Relaxed structures from a DFT study of Fe on B's site at the coherent twin boundary on (111) in BN (F-43m)

They can include metastable forms and reference structures, such as a clean host or a free molecule. Learned potentials proposed many of the starting structures, and made any amorphous part.

A guest at one site (B191FeN192, net moment 1 μB), relaxed in r2SCAN:
384
Lattice="7.6573 -4.4209 0 0 8.8419 0 0 0 33.382" pbc="T T T"
N 3.828 -2.207 1.536
N 6.381 -2.207 1.536
N 0 0.004 1.536
N 2.552 0.004 1.536
N 5.104 0.004 1.536
N 1.276 2.214 1.536
N 3.828 2.214 1.536
N 6.38 2.214 1.536
N 0 4.425 1.536
N 2.552 4.425 1.536
N 5.104 4.425 1.536
N 1.276 6.635 1.536
B 5.105 -2.943 2.056
B 1.276 -0.733 2.056
B 3.828 -0.733 2.056
B 6.381 -0.733 2.056
B 0 1.478 2.056
B 2.552 1.478 2.056
B 5.104 1.478 2.056
B 1.276 3.688 2.056
B 3.828 3.688 2.056
B 6.381 3.688 2.056
B -0.001 5.899 2.056
B 2.552 5.899 2.056
N 5.105 -2.942 3.616
N 1.276 -0.731 3.617
N 3.828 -0.731 3.617
N 6.381 -0.731 3.616
N 0 1.479 3.617
N 2.552 1.479 3.617
N 5.104 1.479 3.616
N 1.276 3.69 3.617
N 3.828 3.69 3.616
N 6.381 3.69 3.617
N -0.001 5.9 3.616
N 2.552 5.9 3.616
B 6.381 -3.678 4.137
B 2.552 -1.468 4.137
B 5.105 -1.468 4.136
B 1.276 0.743 4.137
B 3.828 0.743 4.137
B 6.38 0.743 4.135
B -0.001 2.953 4.137
B 2.552 2.953 4.137
B 5.104 2.953 4.136
B 1.276 5.164 4.136
B 3.829 5.164 4.135
B -0.001 7.374 4.137
N 6.381 -3.677 5.698
N 2.552 -1.467 5.698
N 5.105 -1.467 5.697
N 7.656 -1.466 5.697
N 1.276 0.744 5.699
N 3.828 0.744 5.698
N 6.38 0.744 5.694
N 2.552 2.955 5.697
N 5.104 2.954 5.697
N 1.276 5.166 5.696
N 3.829 5.165 5.694
N -0.001 7.375 5.698
B 3.829 -2.204 6.216
B 6.38 -2.203 6.217
B 0 0.007 6.219
B 2.552 0.007 6.219
B 5.105 0.008 6.216
B 7.655 0.009 6.214
B 1.276 2.218 6.218
B 3.828 2.218 6.217
B 6.38 2.217 6.216
B 2.554 4.43 6.214
B 5.103 4.428 6.216
B 1.276 6.639 6.218
N 7.655 -4.414 7.78
N 3.83 -2.204 7.776
N 6.38 -2.202 7.779
N 2.553 0.007 7.78
N 5.107 0.008 7.776
N 7.654 0.013 7.772
N 1.276 2.221 7.778
N 3.829 2.219 7.779
N 6.378 2.217 7.776
N 2.555 4.434 7.772
N 5.102 4.429 7.776
N 1.276 6.64 7.78
B 5.105 -2.941 8.304
B 7.655 -2.938 8.303
B 1.276 -0.729 8.306
B 3.836 -0.733 8.298
B 6.383 -0.728 8.302
B 2.554 1.483 8.303
B 5.103 1.48 8.304
B 7.655 1.485 8.303
B 1.276 3.708 8.289
B 3.826 3.693 8.302
B 6.373 3.688 8.298
B 2.554 5.906 8.303
N 1.276 3.726 9.841
N 5.106 -2.944 9.882
N 7.654 -2.936 9.878
N 1.276 -0.73 9.884
N 3.846 -0.738 9.863
N 6.386 -0.728 9.881
N 2.555 1.485 9.878
N 5.102 1.477 9.882
N 7.653 1.489 9.881
N 3.823 3.693 9.881
N 6.363 3.683 9.863
N 2.556 5.91 9.881
B 3.836 -2.207 10.406
B 6.384 -2.205 10.405
B 2.575 -0.005 10.388
B 5.113 0.003 10.404
B 7.656 0.022 10.399
B 3.825 2.216 10.405
B 6.372 2.214 10.406
B 1.276 2.264 10.365
B 2.552 4.443 10.399
B 5.096 4.424 10.404
B 7.634 4.416 10.388
B 1.276 6.644 10.41
N 2.684 -0.076 11.917
N 1.276 2.421 11.858
N 7.524 4.345 11.917
N 6.386 -2.209 11.972
N 5.128 -0.003 11.977
N 7.647 0.037 11.973
N 3.823 2.212 11.972
N 6.362 2.198 11.978
N 5.081 4.418 11.977
N 2.562 4.458 11.973
N 1.276 6.642 11.977
N 3.847 6.619 11.978
B 5.114 -1.477 12.502
B 7.65 -1.427 12.477
B 3.861 0.726 12.495
B 6.379 0.742 12.501
B 5.095 2.944 12.502
B 7.633 2.929 12.499
B 2.558 2.994 12.477
B 6.348 5.147 12.495
B 1.276 5.174 12.501
B 3.829 5.163 12.501
B 2.575 7.35 12.499
Fe 1.276 0.796 12.559
N 5.108 -1.482 14.07
N 3.827 0.727 14.076
N 6.381 0.729 14.073
N 0.008 2.935 14.067
N 2.544 2.935 14.067
N 5.101 2.939 14.07
N 7.653 2.939 14.079
N 6.381 5.147 14.076
N 1.276 5.154 14.07
N 3.828 5.15 14.073
N 2.556 7.36 14.079
N 1.276 0.694 14.331
B 3.829 -0.747 14.597
B 6.382 -0.747 14.594
B 5.105 1.465 14.597
B 7.655 1.465 14.598
B 1.276 3.675 14.592
B 3.826 3.674 14.594
B 6.38 3.674 14.597
B 2.553 5.886 14.598
B 5.104 5.886 14.597
B 7.647 -2.96 14.654
B 2.561 1.461 14.654
B 1.276 8.073 14.661
N 7.639 -2.947 16.204
N 3.828 -0.746 16.165
N 6.38 -0.746 16.163
N 2.57 1.474 16.204
N 5.106 1.466 16.165
N 1.276 3.674 16.163
N 3.829 3.675 16.163
N 6.38 3.675 16.165
N -0.001 5.881 16.166
N 2.552 5.881 16.166
N 5.102 5.887 16.165
N 1.276 8.065 16.213
B 6.372 -2.215 16.702
B 2.555 -0.015 16.706
B 5.105 -0.008 16.685
B 7.656 -0.011 16.685
B 1.276 2.206 16.703
B 3.836 2.206 16.702
B 6.382 2.2 16.686
B 2.553 4.41 16.685
B 5.104 4.413 16.685
B 7.653 4.406 16.706
B 1.276 6.609 16.708
B 3.827 6.621 16.686
N 6.374 -2.216 18.26
N 2.554 -0.01 18.261
N 5.104 -0.008 18.25
N 7.656 -0.01 18.251
N 1.276 2.204 18.259
N 3.834 2.205 18.26
N 6.382 2.202 18.251
N 2.552 4.41 18.251
N 5.104 4.413 18.25
N 7.654 4.411 18.261
N 1.276 6.613 18.264
N 3.827 6.623 18.251
B 5.102 -1.48 18.775
B 7.655 -1.481 18.776
B 1.276 0.728 18.777
B 3.831 0.729 18.776
B 6.381 0.728 18.771
B 2.554 2.94 18.776
B 5.107 2.94 18.775
B 1.276 5.145 18.777
B 3.828 5.149 18.771
B 6.378 5.15 18.776
B -0.001 7.356 18.778
B 2.552 7.356 18.778
N 5.102 -1.48 20.336
N 7.656 -1.481 20.337
N 1.276 0.729 20.337
N 3.829 0.73 20.337
N 6.381 0.729 20.334
N 2.553 2.94 20.337
N 5.106 2.941 20.336
N 7.657 2.939 20.337
N 1.276 5.147 20.337
N 3.828 5.15 20.334
N 6.379 5.151 20.337
N 2.552 7.36 20.337
B 7.656 -2.954 20.856
B 3.828 -0.744 20.857
B 6.38 -0.743 20.855
B 2.553 1.467 20.856
B 5.105 1.467 20.855
B 1.276 3.676 20.857
B 3.829 3.678 20.855
B 6.381 3.677 20.857
B -0.001 5.886 20.856
B 2.552 5.886 20.856
B 5.103 5.888 20.855
B 1.276 8.097 20.856
N 3.828 -0.743 22.417
N 6.38 -0.742 22.416
N -0.001 1.468 22.417
N 2.552 1.468 22.417
N 5.105 1.468 22.416
N 1.276 3.678 22.417
N 3.828 3.678 22.416
N 6.381 3.678 22.417
N -0.001 5.888 22.417
N 2.552 5.888 22.417
N 5.104 5.889 22.416
N 1.276 8.099 22.417
B 6.38 -2.216 22.936
B 2.552 -0.005 22.936
B 5.104 -0.005 22.936
B 1.276 2.205 22.936
B 3.828 2.205 22.936
B 6.381 2.205 22.936
B -0.001 4.415 22.936
B 2.552 4.415 22.936
B 5.104 4.416 22.936
B 1.276 6.626 22.936
B 3.828 6.626 22.936
B -0.001 8.836 22.936
N 6.38 -2.215 24.496
N 2.552 -0.004 24.497
N 5.104 -0.004 24.497
N 1.276 2.206 24.497
N 3.828 2.206 24.496
N 6.381 2.206 24.497
N -0.001 4.417 24.497
N 2.552 4.417 24.497
N 5.104 4.417 24.497
N 1.276 6.627 24.497
N 3.828 6.627 24.497
N 0 8.838 24.497
B 5.104 -1.478 25.021
B 1.276 0.733 25.021
B 3.828 0.733 25.021
B 6.381 0.733 25.021
B -0.001 2.943 25.021
B 2.552 2.943 25.021
B 5.104 2.943 25.021
B 1.276 5.154 25.021
B 3.828 5.154 25.021
B 6.381 5.154 25.021
B 0 7.364 25.021
B 2.552 7.364 25.021
N 5.104 -1.476 26.594
N 1.276 0.734 26.594
N 3.828 0.734 26.594
N 6.381 0.734 26.594
N -0.001 2.945 26.594
N 2.552 2.945 26.594
N 5.104 2.945 26.594
N 1.276 5.155 26.594
N 3.828 5.155 26.594
N 6.381 5.155 26.594
N -0.001 7.366 26.594
N 2.552 7.366 26.594
B 6.381 -2.213 27.117
B 2.552 -0.002 27.117
B 5.104 -0.002 27.117
B 1.276 2.208 27.117
B 3.828 2.208 27.117
B 6.381 2.208 27.117
B -0.001 4.419 27.117
B 2.552 4.419 27.117
B 5.104 4.419 27.117
B 1.276 6.629 27.117
B 3.828 6.629 27.117
B -0.001 8.84 27.117
N 6.381 -2.211 28.676
N 2.552 -0.001 28.676
N 5.104 -0.001 28.676
N 1.276 2.21 28.676
N 3.828 2.21 28.676
N 6.381 2.21 28.676
N -0.001 4.42 28.676
N 2.552 4.42 28.676
N 5.104 4.42 28.676
N 1.276 6.63 28.676
N 3.828 6.63 28.676
N -0.001 8.841 28.676
B 5.104 -2.948 29.196
B 1.276 -0.737 29.196
B 3.828 -0.737 29.196
B 6.381 -0.737 29.196
B -0.001 1.473 29.196
B 2.552 1.473 29.196
B 5.104 1.473 29.196
B 1.276 3.684 29.196
B 3.828 3.684 29.196
B 6.381 3.684 29.196
B -0.001 5.894 29.196
B 2.552 5.894 29.196
N 5.104 -2.947 30.757
N 1.276 -0.736 30.757
N 3.828 -0.736 30.757
N 6.381 -0.736 30.757
N -0.001 1.474 30.757
N 2.552 1.474 30.757
N 5.104 1.474 30.757
N 1.276 3.685 30.757
N 3.828 3.685 30.757
N 6.381 3.685 30.757
N -0.001 5.895 30.757
N 2.552 5.895 30.757
B 6.381 -3.683 31.277
B 2.552 -1.473 31.277
B 5.104 -1.473 31.277
B 1.276 0.738 31.277
B 3.828 0.738 31.277
B 6.381 0.738 31.277
B 0 2.948 31.277
B 2.552 2.948 31.277
B 5.104 2.948 31.277
B 1.276 5.159 31.277
B 3.828 5.159 31.277
B -0.001 7.369 31.277
N 6.381 -3.682 32.838
N 2.552 -1.471 32.838
N 5.104 -1.471 32.838
N 1.276 0.739 32.838
N 3.828 0.739 32.838
N 6.381 0.739 32.838
N 0 2.95 32.838
N 2.552 2.95 32.838
N 5.104 2.95 32.838
N 1.276 5.16 32.838
N 3.828 5.16 32.838
N -0.001 7.371 32.838
B 3.828 -2.208 33.357
B 6.381 -2.208 33.357
B -0.001 0.003 33.357
B 2.552 0.003 33.357
B 5.104 0.003 33.357
B 1.276 2.213 33.357
B 3.828 2.213 33.357
B 6.381 2.213 33.357
B 0 4.424 33.357
B 2.552 4.424 33.357
B 5.104 4.424 33.357
B 1.276 6.634 33.357

A guest at one site (B191FeN192, net moment 1 μB), relaxed in r2SCAN:
384
Lattice="7.6573 -4.4209 0 0 8.8419 0 0 0 33.382" pbc="T T T"
Fe 7.608 -4.392 0.037
N 3.832 -2.212 1.548
N 6.387 -2.223 1.544
N 5.111 -0.003 1.55
N 3.837 2.21 1.548
N 0.005 4.414 1.548
N 2.559 4.418 1.55
N 5.119 4.423 1.544
N 2.561 0 1.556
N 1.285 2.205 1.553
N 6.39 2.207 1.553
N 1.281 6.625 1.556
N 0.036 -0.02 1.81
B 5.112 -2.951 2.07
B 1.303 -0.752 2.139
B 3.837 -0.739 2.075
B 6.389 -0.743 2.071
B 0.015 1.476 2.132
B 2.561 1.47 2.075
B 5.112 1.47 2.075
B 1.283 3.681 2.075
B 3.838 3.681 2.071
B 6.387 3.67 2.132
B 0.008 5.889 2.075
B 2.559 5.89 2.075
N 5.113 -2.952 3.64
N 3.84 -0.743 3.644
N 6.389 -0.74 3.64
N 2.56 1.47 3.643
N 5.11 1.469 3.642
N 1.284 3.683 3.642
N 3.836 3.679 3.64
N 0.008 5.89 3.643
N 2.564 5.889 3.644
N 1.311 -0.756 3.691
N 0.008 1.49 3.681
N 6.371 3.669 3.682
B 6.384 -3.686 4.181
B 2.572 -1.484 4.185
B 5.115 -1.477 4.162
B 1.291 0.733 4.183
B 3.837 0.731 4.163
B 6.388 0.733 4.162
B 2.559 2.944 4.162
B 5.104 2.938 4.179
B 0.008 2.953 4.179
B 1.286 5.154 4.163
B 3.837 5.152 4.162
B 0.011 7.358 4.183
N 6.386 -3.687 5.737
N 2.568 -1.482 5.741
N 5.114 -1.478 5.728
N 1.286 0.734 5.739
N 3.836 0.732 5.729
N 6.388 0.734 5.728
N 2.559 2.944 5.728
N 5.106 2.94 5.737
N 0.007 2.951 5.737
N 1.284 5.155 5.729
N 3.837 5.153 5.728
N 0.008 7.362 5.739
B 5.112 -0.004 6.248
B 2.56 4.417 6.248
B 3.84 -2.216 6.254
B 6.388 -2.211 6.253
B 0.007 -0.004 6.255
B 2.563 -0.005 6.255
B 1.284 2.21 6.253
B 3.833 2.205 6.252
B 6.386 2.205 6.253
B 0.007 4.42 6.252
B 5.11 4.416 6.253
B 1.286 6.626 6.255
N 3.838 -2.215 7.814
N 6.388 -2.213 7.813
N 0.006 -0.003 7.814
N 2.56 -0.004 7.814
N 5.111 -0.003 7.811
N 1.283 2.209 7.813
N 3.833 2.206 7.813
N 6.386 2.207 7.813
N 0.006 4.42 7.813
N 2.559 4.418 7.811
N 5.11 4.417 7.813
N 1.284 6.627 7.814
B 5.112 -2.951 8.338
B 1.283 -0.74 8.338
B 3.836 -0.74 8.337
B 6.387 -0.739 8.337
B 0.006 1.471 8.337
B 2.558 1.471 8.338
B 5.11 1.47 8.337
B 1.282 3.682 8.337
B 3.834 3.681 8.337
B 6.386 3.681 8.337
B 0.006 5.892 8.338
B 2.56 5.891 8.337
N 5.11 -2.95 9.911
N 1.281 -0.739 9.911
N 3.834 -0.739 9.911
N 6.386 -0.739 9.91
N 0.005 1.472 9.911
N 2.557 1.471 9.911
N 5.109 1.471 9.91
N 1.281 3.682 9.91
N 3.833 3.682 9.91
N 6.386 3.682 9.911
N 0.005 5.893 9.911
N 2.558 5.892 9.911
B 3.834 -2.213 10.433
B 6.386 -2.212 10.433
B 0.005 -0.002 10.433
B 2.557 -0.002 10.433
B 5.11 -0.002 10.433
B 1.281 2.209 10.433
B 3.833 2.208 10.433
B 6.386 2.208 10.433
B 0.005 4.419 10.433
B 2.557 4.419 10.433
B 5.109 4.419 10.433
B 1.281 6.629 10.433
N 3.832 -2.212 11.993
N 6.385 -2.212 11.993
N 0.004 -0.002 11.993
N 2.556 -0.002 11.993
N 5.109 -0.002 11.993
N 1.28 2.209 11.993
N 3.832 2.209 11.993
N 6.385 2.209 11.993
N 0.004 4.419 11.993
N 2.556 4.419 11.993
N 5.108 4.419 11.993
N 1.28 6.63 11.993
B 6.384 -3.685 12.513
B 2.556 -1.475 12.513
B 5.108 -1.475 12.513
B 1.28 0.735 12.513
B 3.832 0.735 12.513
B 6.384 0.735 12.513
B 0.003 2.946 12.513
B 2.556 2.946 12.513
B 5.108 2.946 12.513
B 1.28 5.156 12.513
B 3.832 5.156 12.513
B 0.003 7.367 12.513
N 6.383 -3.685 14.073
N 2.555 -1.474 14.073
N 5.107 -1.474 14.073
N 1.279 0.736 14.073
N 3.831 0.736 14.073
N 6.383 0.736 14.073
N 0.002 2.947 14.073
N 2.555 2.947 14.073
N 5.107 2.946 14.073
N 1.279 5.157 14.073
N 3.831 5.157 14.073
N 0.002 7.367 14.073
B 5.107 -2.948 14.593
B 1.278 -0.737 14.593
B 3.831 -0.737 14.593
B 6.383 -0.737 14.593
B 0.002 1.473 14.593
B 2.554 1.473 14.593
B 5.107 1.473 14.593
B 1.278 3.684 14.593
B 3.831 3.684 14.593
B 6.383 3.684 14.593
B 0.002 5.894 14.593
B 2.554 5.894 14.593
N 5.106 -2.947 16.154
N 1.277 -0.737 16.154
N 3.83 -0.737 16.154
N 6.382 -0.737 16.154
N 0.001 1.474 16.154
N 2.553 1.474 16.154
N 5.106 1.474 16.154
N 1.277 3.684 16.154
N 3.83 3.684 16.154
N 6.382 3.684 16.154
N 0.001 5.895 16.154
N 2.553 5.895 16.154
B 3.829 -2.21 16.674
B 6.382 -2.21 16.674
B 0.001 0 16.674
B 2.553 0 16.674
B 5.105 0 16.674
B 1.277 2.211 16.674
B 3.829 2.211 16.674
B 6.382 2.211 16.674
B 0.001 4.421 16.674
B 2.553 4.421 16.674
B 5.105 4.421 16.674
B 1.277 6.632 16.674
N 3.828 -2.21 18.234
N 6.381 -2.21 18.234
N 0 0.001 18.234
N 2.552 0.001 18.234
N 5.104 0.001 18.234
N 1.276 2.211 18.234
N 3.828 2.211 18.234
N 6.381 2.211 18.234
N 0 4.422 18.234
N 2.552 4.422 18.234
N 5.104 4.422 18.234
N 1.276 6.632 18.234
B 6.38 -3.683 18.754
B 2.552 -1.473 18.754
B 5.104 -1.473 18.754
B 1.275 0.738 18.754
B 3.828 0.738 18.754
B 6.38 0.738 18.754
B -0.001 2.948 18.754
B 2.552 2.948 18.754
B 5.104 2.948 18.754
B 1.275 5.159 18.754
B 3.828 5.159 18.754
B -0.001 7.369 18.754
N 6.379 -3.683 20.315
N 2.551 -1.472 20.315
N 5.103 -1.472 20.315
N 7.656 -1.472 20.315
N 1.274 0.738 20.315
N 3.827 0.738 20.315
N 6.379 0.738 20.315
N 2.551 2.949 20.315
N 5.103 2.949 20.315
N 7.656 2.949 20.315
N 1.274 5.159 20.315
N 3.827 5.159 20.315
B 5.103 -2.946 20.835
B 7.655 -2.946 20.835
B 1.274 -0.735 20.835
B 3.827 -0.735 20.835
B 6.379 -0.735 20.835
B 2.55 1.475 20.834
B 5.103 1.475 20.835
B 7.655 1.475 20.834
B 1.274 3.686 20.835
B 3.827 3.686 20.835
B 6.379 3.686 20.835
B 2.55 5.896 20.835
N 5.102 -2.945 22.395
N 7.654 -2.945 22.395
N 1.273 -0.734 22.395
N 3.826 -0.734 22.395
N 6.378 -0.734 22.395
N 2.549 1.476 22.395
N 5.102 1.476 22.395
N 7.654 1.476 22.395
N 1.273 3.686 22.395
N 3.826 3.686 22.395
N 6.378 3.686 22.395
N 2.549 5.897 22.395
B 7.654 -4.418 22.915
B 3.825 -2.208 22.915
B 6.378 -2.208 22.915
B 2.549 0.003 22.915
B 5.101 0.003 22.915
B 7.654 0.002 22.915
B 1.273 2.213 22.915
B 3.825 2.213 22.915
B 6.378 2.213 22.915
B 2.549 4.423 22.915
B 5.101 4.424 22.915
B 1.273 6.634 22.915
N 7.653 -4.418 24.476
N 3.824 -2.207 24.475
N 6.377 -2.207 24.475
N 2.548 0.003 24.475
N 5.1 0.003 24.475
N 7.653 0.003 24.475
N 1.272 2.214 24.475
N 3.824 2.214 24.475
N 6.377 2.213 24.475
N 2.548 4.424 24.475
N 5.1 4.424 24.475
N 1.271 6.634 24.475
B 6.376 -3.681 25
B 2.547 -1.47 24.998
B 5.1 -1.47 24.999
B 7.653 -1.471 24.999
B 1.271 0.74 25
B 3.824 0.74 25
B 6.376 0.74 25
B 2.548 2.951 25
B 5.101 2.951 24.999
B 7.652 2.951 25
B 1.271 5.161 25
B 3.824 5.161 24.999
N 6.375 -3.68 26.573
N 2.544 -1.469 26.571
N 5.098 -1.469 26.572
N 7.652 -1.471 26.571
N 1.27 0.741 26.574
N 3.823 0.741 26.574
N 6.375 0.74 26.573
N 2.547 2.952 26.573
N 5.1 2.951 26.571
N 7.651 2.951 26.574
N 1.27 5.161 26.574
N 3.822 5.162 26.572
B 7.651 -4.417 27.097
B 3.818 -2.204 27.092
B 6.375 -2.206 27.095
B 2.546 0.005 27.095
B 5.099 0.004 27.096
B 7.652 0.001 27.095
B 1.271 2.215 27.095
B 3.825 2.216 27.095
B 6.375 2.214 27.095
B 2.547 4.425 27.096
B 5.099 4.425 27.095
B 1.269 6.636 27.095
N 3.813 -2.201 28.648
N 7.651 -4.416 28.658
N 6.373 -2.205 28.653
N 2.545 0.006 28.656
N 5.098 0.004 28.659
N 7.651 -0.001 28.654
N 1.272 2.215 28.655
N 3.827 2.217 28.654
N 6.375 2.213 28.655
N 2.546 4.426 28.659
N 5.096 4.427 28.653
N 1.268 6.635 28.656
B 5.085 -2.935 29.162
B 7.651 -2.941 29.176
B 1.269 -0.732 29.179
B 3.818 -0.73 29.176
B 6.374 -0.735 29.177
B 2.553 1.483 29.17
B 5.101 1.478 29.178
B 7.65 1.469 29.17
B 1.271 3.686 29.178
B 3.824 3.691 29.177
B 6.373 3.687 29.176
B 2.541 5.901 29.176
N 5.07 -2.927 30.703
N 7.649 -2.939 30.738
N 1.271 -0.733 30.745
N 3.817 -0.726 30.743
N 6.372 -0.737 30.743
N 2.563 1.488 30.724
N 5.103 1.478 30.744
N 7.65 1.459 30.724
N 1.273 3.684 30.744
N 3.824 3.693 30.743
N 6.37 3.687 30.738
N 2.538 5.9 30.743
B 6.336 -3.658 31.223
B 1.292 0.755 31.246
B 7.65 2.925 31.246
B 2.542 -1.467 31.268
B 5.087 -1.463 31.257
B 7.652 -1.473 31.264
B 3.83 0.746 31.263
B 6.375 0.731 31.263
B 2.555 2.956 31.263
B 5.102 2.953 31.264
B 1.27 5.153 31.264
B 3.811 5.169 31.257
N 6.202 -3.58 32.718
N 2.544 -1.468 32.836
N 7.654 -1.477 32.832
N 5.078 -1.447 32.833
N 3.849 0.747 32.837
N 6.372 0.715 32.836
N 1.408 0.815 32.775
N 7.656 2.795 32.775
N 2.567 2.966 32.836
N 5.106 2.953 32.832
N 1.278 5.136 32.837
N 3.793 5.168 32.833
B 6.345 -2.181 33.337
B 5.062 4.438 33.337
B 3.815 -2.202 33.36
B 2.58 0.011 33.358
B 5.101 0.004 33.36
B 7.656 -0.009 33.361
B 1.302 2.234 33.354
B 3.836 2.217 33.361
B 6.374 2.177 33.354
B 2.548 4.423 33.36
B 1.281 6.602 33.358
